Relaxed structures from a DFT study of Sn on Zn's site next to a vacancy of O in ZnO (P63mc)

They can include metastable forms, forms that only their symmetry keeps from distorting, and reference structures, such as a clean host or a free molecule. Many lattices were held, and may come from another functional. Learned potentials proposed many of the starting structures, and made any amorphous part.

A supercell with the defect (69 O, 1 Sn and 69 Zn atoms, charge +2), relaxed in r2SCAN:
139
Lattice="0 11.2078 -5.2115 8.0885 -8.4059 -5.2115 -8.0885 -8.4059 -5.2115" pbc="T T T"
O 0.005 -9.337 -13.651
O 0.015 -3.74 -13.667
Zn 0.006 -7.472 -13.031
Zn -1.614 -4.663 -13.041
Zn 1.603 -4.681 -13
Zn -3.237 -1.877 -13.047
Zn 0.017 -1.876 -13.033
Zn 3.243 -1.85 -12.991
O 0.02 -13.085 -11.05
O 1.634 -10.265 -11.058
O 0.024 -7.47 -11.05
O 3.25 -7.462 -11.07
O -1.61 -4.646 -11.059
O -3.236 -1.85 -11.069
O -0.008 -1.838 -11.057
O 1.622 0.925 -11.057
O -1.602 -10.282 -11.033
O -3.234 -7.468 -10.977
O 1.62 -4.66 -11.04
O 3.241 -1.873 -11.031
O 4.853 0.92 -11.044
O -4.788 0.993 -11.044
O -1.682 0.992 -11.044
Sn -3.235 2.262 -10.575
Zn -1.573 -6.507 -10.473
Zn -0.036 -14.947 -10.43
Zn -1.608 -12.161 -10.432
Zn 1.613 -12.114 -10.431
Zn 0.018 -9.338 -10.43
Zn 1.638 -6.531 -10.418
Zn -3.235 -3.723 -10.442
Zn 0.006 -3.711 -10.425
Zn 3.234 -3.734 -10.392
Zn -4.841 -0.941 -10.423
Zn -1.63 -0.941 -10.423
Zn 1.624 -0.94 -10.411
Zn 4.853 -0.933 -10.388
Zn -6.517 1.859 -10.419
Zn 0.048 1.859 -10.42
Zn 3.246 1.854 -10.405
Zn 6.461 1.854 -10.408
O 1.633 -12.153 -8.456
O 3.241 -9.34 -8.451
O -3.235 -3.731 -8.461
O -4.846 -0.923 -8.459
O -1.625 -0.924 -8.459
O -6.457 1.873 -8.457
O -3.236 1.889 -8.534
O -0.012 1.873 -8.459
O 1.602 4.667 -8.455
O 4.854 4.666 -8.451
O -1.609 -12.156 -8.446
O -3.235 -9.363 -8.425
O 0.012 -9.344 -8.442
O -4.875 -6.527 -8.449
O -1.595 -6.526 -8.447
O 1.629 -6.536 -8.444
O 4.853 -6.538 -8.433
O -6.472 -3.728 -8.449
O 0.001 -3.727 -8.448
O 3.237 -3.736 -8.425
O 6.47 -3.735 -8.425
O 1.614 -0.932 -8.44
O 4.854 -0.929 -8.407
O 3.236 1.863 -8.424
O 6.47 1.863 -8.424
O -4.844 4.663 -8.438
O -1.626 4.664 -8.437
Zn -3.235 -7.456 -8.207
Zn -4.89 -10.302 -7.872
Zn -1.581 -10.303 -7.875
Zn 1.64 -10.284 -7.822
Zn 4.851 -10.274 -7.81
Zn 0.027 -7.477 -7.842
Zn 3.242 -7.477 -7.811
Zn 1.614 -4.666 -7.819
Zn 4.855 -4.672 -7.804
Zn -4.854 -4.644 -7.84
Zn -1.617 -4.643 -7.838
Zn -6.464 -1.861 -7.823
Zn -3.237 -1.867 -7.82
Zn -0.005 -1.86 -7.821
Zn 3.229 -1.868 -7.809
Zn 6.48 -1.868 -7.807
Zn -4.864 0.924 -7.816
Zn -1.605 0.924 -7.819
Zn 1.611 0.933 -7.819
Zn 4.852 0.935 -7.782
Zn 0.014 3.725 -7.787
Zn 3.232 3.743 -7.832
Zn -3.235 3.762 -7.754
Zn 1.603 6.531 -7.82
Zn -1.623 6.557 -7.781
O -6.471 -7.488 -5.854
O -0.002 -7.488 -5.855
O -4.835 -4.677 -5.854
O -1.637 -4.676 -5.854
O -1.632 0.946 -5.859
O 3.237 -7.492 -5.835
O 6.468 -7.493 -5.837
O 1.597 -4.679 -5.839
O 4.853 -4.677 -5.827
O -3.236 -1.868 -5.85
O -0.017 -1.859 -5.846
O 3.218 -1.878 -5.823
O 1.595 0.935 -5.84
O -3.235 3.734 -5.82
O -0.002 3.746 -5.828
O 3.228 3.76 -5.849
O -1.624 6.533 -5.82
O 1.627 6.567 -5.844
O -0.003 9.331 -5.845
Zn 4.852 -0.977 -5.257
Zn 3.193 1.899 -5.264
Zn 1.65 -6.541 -5.219
Zn 4.853 -6.549 -5.218
Zn 3.228 -3.757 -5.219
Zn -3.236 -3.713 -5.195
Zn 0.004 -3.708 -5.22
Zn -4.843 -0.922 -5.211
Zn -1.63 -0.921 -5.211
Zn 1.6 -0.932 -5.22
Zn -3.236 1.867 -5.184
Zn -0.019 1.876 -5.208
Zn -1.615 4.672 -5.181
Zn 1.613 4.694 -5.215
Zn -0.006 7.465 -5.201
Zn -5.052 -6.426 -5.135
Zn -1.419 -6.423 -5.133
O -3.236 -3.743 -3.23
O -0.014 -3.745 -3.245
O 3.228 -3.748 -3.234
O -1.625 -0.936 -3.24
O 1.606 -0.939 -3.231
O -0.01 1.869 -3.232
Zn -0.022 -1.877 -2.613
Zn -1.623 0.926 -2.603
Zn 1.593 0.928 -2.628
Zn 0.002 3.739 -2.607
